Relaxed structures from a DFT study of interstitial O in amorphous InGaZnO4

They can include metastable forms and reference structures, such as a clean host or a free molecule. Learned potentials proposed many of the starting structures, and made any amorphous part.

A periodic cell (24 Ga, 24 In, 97 O and 24 Zn atoms, charge -2), relaxed in HSE06:
169
Lattice="12.9591 0 0 0 12.9591 0 0 0 12.9591" pbc="T T T"
O 7.585 0.398 0.167
O 3.316 5.734 0.275
In 5.318 6.188 0.349
Zn 1.214 10.095 0.265
Zn 12.147 12.657 0.328
In 10.255 2.647 0.516
Zn 11.317 9.818 0.537
O 10.336 0.49 0.622
Zn 8.737 8.633 0.9
In 12.038 6.946 0.961
O 0.445 1.035 1.127
O 9.636 4.479 1.245
O 7.804 6.928 1.215
O 2.767 9.648 1.257
O 8.692 10.84 1.278
O 12.653 11.027 1.3
O 6.643 2.583 1.513
In 2.471 4.27 1.538
O 10.527 8.368 1.564
In 4.301 11.02 1.589
O 3.423 12.883 1.616
O 5.951 9.559 1.706
Ga 7.038 0.841 1.871
O 3.969 2.917 1.975
Zn 1.554 12.679 2.13
O 5.567 5.399 2.214
O 0.814 7.038 2.276
Ga 7.229 10.808 2.308
O 0.601 3.955 2.425
O 6.121 12.288 2.395
O 10.884 2.45 2.622
Ga 5.571 3.594 2.622
Zn 10.278 0.48 2.746
In 2.253 8.368 2.741
Ga 3.652 1.326 2.799
O 11.494 6.02 2.905
In 12.918 1.988 3.027
Ga 7.72 6.405 2.979
O 8.435 0.844 3.065
O 4.104 7.699 3.158
In 10.181 4.372 3.258
Ga 0.371 5.564 3.283
Ga 12.51 11.051 3.257
O 11.893 12.761 3.342
O 1.392 11.202 3.378
O 1.955 1.269 3.527
O 2.855 5.184 3.522
O 8.162 4.722 3.622
Zn 10.684 7.89 3.613
Ga 4.579 6.004 3.832
O 4.191 10.709 3.833
O 7.352 10.025 3.926
O 5.032 1.317 4.029
In 5.481 9.025 3.952
O 11.864 9.499 4.006
O 6.351 6.986 4.099
O 8.839 7.429 4.145
O 5.381 4.117 4.419
Zn 5.041 12.357 4.505
O 1.922 8.884 4.733
Ga 2.418 10.829 4.945
In 8.084 0.818 5.049
O 0.016 1.887 5.138
O 0.551 5.452 5.093
Zn 7.203 4.425 5.245
O 9.497 12.005 5.236
O 10.832 4.161 5.251
Zn 8.584 10.398 5.264
O 3.054 12.61 5.437
Ga 1.754 1.219 5.469
In 2.447 4.745 5.607
O 11.366 7.215 5.605
Ga 7.481 7.618 5.561
O 4.031 6.272 5.72
O 6.627 12.46 5.714
In 12.896 8.971 5.804
In 4.928 2.516 5.885
O 7.111 2.558 5.935
O 2.833 2.72 5.865
Ga 11.886 5.456 5.997
O 5.983 8.72 6.037
O 0.697 10.94 6.036
Zn 11.371 2.412 6.075
In 3.027 8.067 6.395
O 9.529 1.384 6.484
O 7.138 5.984 6.527
O 8.705 8.865 6.474
O 3.413 10.153 6.631
Ga 10.284 7.947 6.91
Ga 9.967 12.535 6.915
O 1.144 7.904 7.188
O 1.411 0.429 7.292
Ga 5.39 6.019 7.345
O 11.372 9.374 7.264
O 4.763 1.005 7.438
Ga 0.194 11.927 7.447
O 4.915 4.199 7.472
In 3.353 12.164 7.497
Ga 6.308 12.792 7.474
Zn 8.201 2.399 7.609
O 2.179 5.083 7.718
O 11.559 12.743 7.722
O 12.293 5.373 7.76
O 11.533 2.699 7.923
In 5.363 9.45 7.949
O 4.335 7.462 8.001
O 8.775 11.727 8.076
O 9.693 6.776 8.154
O 5.272 11.498 8.186
Zn 8.608 9.803 8.333
Zn 8.129 5.661 8.417
O 7.164 0.972 8.627
Ga 3.472 4.223 8.659
In 0.85 6.51 8.665
O 8.422 3.799 8.832
Zn 1.779 1.447 8.947
Ga 12.313 3.912 8.969
Zn 11.605 1.183 9.145
O 6.316 6.104 9.118
O 7.053 9.071 9.116
Zn 11.858 9.524 9.129
O 0.153 10.994 9.095
O 3.271 2.555 9.335
In 5.137 1.599 9.533
O 2.53 12.466 9.505
Zn 8.585 0.018 9.635
O 12.305 7.701 9.818
O 9.942 9.263 9.804
O 4.181 9.484 9.756
O 0.248 2.124 9.888
O 9.883 1.395 10.007
In 10.389 6.927 10.129
In 4.048 7.464 10.127
Ga 9.461 3.188 10.21
O 10.879 4.453 10.161
O 0.478 4.846 10.174
O 3.933 5.227 10.203
Zn 5.989 4.723 10.433
O 2.036 7.108 10.421
Zn 7.124 7.665 10.419
Ga 1.024 11.803 10.485
O 5.051 12.944 10.75
O 6.075 2.86 10.779
O 8.521 6.385 10.764
In 3.906 11.22 10.781
Ga 9.098 10.122 11.171
O 8.216 11.788 11.161
Zn 0.513 7.684 11.424
In 2.212 5.131 11.521
O 0.061 12.937 11.541
O 2.002 10.771 11.608
Ga 12.061 4.854 11.667
O 5.442 7.626 11.77
Zn 6.394 12.408 11.937
O 8.85 3.274 11.964
In 0.635 1.962 12.061
O 7.966 8.998 12.084
O 10.801 6.235 12.23
O 10.406 10.926 12.228
O 11.938 3.18 12.431
O 6.632 4.947 12.352
Zn 6.904 2.935 12.506
O 5.139 10.961 12.52
O 2.053 3.337 12.562
O 0.394 5.903 12.558
In 8.694 5.515 12.685
Zn 6.072 9.277 12.665
O 12.828 8.698 12.85
Ga 9.101 12.186 12.943

A periodic cell (24 Ga, 24 In, 96 O and 24 Zn atoms), relaxed in r2SCAN:
168
Lattice="12.9591 0 0 0 12.9591 0 0 0 12.9591" pbc="T T T"
O 7.556 0.353 0.196
Zn 1.145 10.135 0.187
O 3.308 5.758 0.28
In 5.337 6.197 0.38
In 10.197 2.601 0.545
Zn 11.247 9.755 0.479
O 10.247 0.489 0.649
Zn 8.697 8.58 0.897
In 11.992 6.886 0.952
Zn 11.924 12.65 1.021
O 0.471 0.906 1.073
O 7.741 6.879 1.209
O 2.723 9.652 1.153
O 9.653 4.452 1.263
O 8.709 10.794 1.291
O 12.591 10.893 1.323
O 6.622 2.56 1.494
O 10.489 8.303 1.546
In 2.506 4.302 1.573
In 4.299 10.986 1.573
O 3.478 12.891 1.618
O 5.958 9.524 1.706
Ga 7.02 0.824 1.895
O 3.974 2.918 2.018
Zn 1.641 12.616 2.124
O 5.569 5.37 2.24
O 0.784 6.999 2.227
Ga 7.244 10.761 2.325
O 0.586 3.937 2.389
O 6.147 12.257 2.462
O 10.899 2.396 2.67
Ga 5.598 3.566 2.655
In 2.231 8.357 2.657
Ga 3.668 1.321 2.824
Zn 10.183 0.491 3.036
O 11.465 5.967 2.954
Ga 7.668 6.345 2.986
O 8.386 0.975 3.129
In 12.937 2.022 3.066
O 4.084 7.67 3.106
O 11.863 12.686 3.152
In 10.152 4.316 3.318
Ga 0.363 5.551 3.275
Ga 12.517 10.937 3.268
O 1.387 11.163 3.339
O 1.928 1.245 3.493
O 2.807 5.194 3.535
O 8.116 4.647 3.635
Zn 10.617 7.856 3.608
Ga 4.558 5.989 3.84
O 4.174 10.691 3.806
In 5.458 8.994 3.945
O 11.804 9.44 4.006
O 7.348 9.989 3.955
O 5.048 1.302 4.06
O 6.317 6.957 4.121
O 8.806 7.35 4.153
O 5.352 4.104 4.451
Zn 5.104 12.318 4.458
O 1.893 8.848 4.675
Ga 2.422 10.789 4.912
In 8.038 0.92 5.126
O 0.511 5.432 5.092
O 12.937 1.765 5.164
O 9.479 12.13 5.212
Zn 7.167 4.453 5.287
Zn 8.464 10.544 5.334
O 10.836 4.043 5.36
O 3.037 12.593 5.385
Ga 1.747 1.137 5.455
In 2.411 4.717 5.613
O 11.302 7.217 5.594
Ga 7.458 7.627 5.57
O 4.009 6.231 5.723
O 6.654 12.433 5.738
In 12.87 8.924 5.78
In 4.878 2.51 5.912
O 2.767 2.676 5.877
Ga 11.824 5.469 5.938
O 0.633 10.927 5.936
O 7.07 2.593 6.004
O 5.933 8.695 6.05
Zn 11.446 2.315 6.239
In 3.023 8.051 6.343
O 8.672 8.919 6.454
O 9.579 1.482 6.607
O 7.1 5.984 6.561
O 3.386 10.136 6.571
Ga 10.241 7.98 6.913
Ga 9.928 12.58 6.937
O 1.134 7.908 7.164
O 1.381 0.36 7.273
O 11.371 9.38 7.272
Ga 5.336 5.994 7.356
Ga 0.146 11.876 7.376
In 3.367 12.132 7.443
O 4.738 0.987 7.452
O 4.829 4.165 7.503
Ga 6.305 12.764 7.512
Zn 8.082 2.41 7.691
O 2.074 5.053 7.714
O 12.173 5.446 7.731
O 11.549 12.78 7.686
O 4.27 7.438 8.003
In 5.328 9.408 7.985
O 12.436 2.446 8.147
O 8.741 11.719 8.059
O 9.636 6.807 8.159
O 5.286 11.454 8.196
Zn 8.565 9.791 8.331
Zn 8.074 5.704 8.459
Zn 1.381 1.727 8.647
In 0.834 6.532 8.639
O 7.127 0.963 8.668
Ga 3.368 4.194 8.668
O 8.368 3.829 8.863
Ga 12.177 4.066 8.899
O 6.236 6.097 9.143
O 7.037 9.043 9.144
Zn 11.863 9.517 9.136
O 0.11 11.031 9.079
Zn 11.608 1 9.285
O 2.971 2.524 9.305
O 2.697 12.298 9.393
Zn 8.522 0.001 9.646
In 4.902 1.556 9.55
O 12.289 7.666 9.805
O 9.936 9.254 9.8
O 4.111 9.436 9.807
O 9.869 1.402 9.905
O 10.805 4.386 10.117
In 10.323 6.997 10.149
In 4.036 7.401 10.138
Ga 9.362 3.163 10.241
O 0.445 4.606 10.193
O 3.878 5.164 10.205
Ga 1.098 12.015 10.266
O 0.345 0.802 10.432
Zn 5.944 4.681 10.414
O 1.986 7.041 10.412
Zn 7.084 7.646 10.455
O 5.942 2.818 10.752
O 8.473 6.343 10.755
In 3.859 11.199 10.816
O 4.984 12.957 10.825
Ga 9.063 10.113 11.158
O 8.174 11.777 11.154
Zn 0.484 7.637 11.425
In 2.193 5.102 11.542
Ga 12.022 4.771 11.651
O 1.829 11.254 11.74
O 5.438 7.607 11.776
Zn 6.357 12.421 11.947
O 8.776 3.212 11.984
O 7.955 8.965 12.08
In 0.692 1.937 12.232
O 10.765 6.156 12.2
O 10.387 10.926 12.198
O 11.892 3.048 12.348
O 6.585 4.895 12.337
Zn 6.778 2.887 12.485
O 0.355 5.827 12.533
O 5.128 10.932 12.522
O 2.105 3.31 12.611
In 8.647 5.458 12.689
Zn 6.063 9.259 12.659
O 12.801 8.67 12.817
Ga 9.069 12.148 12.95
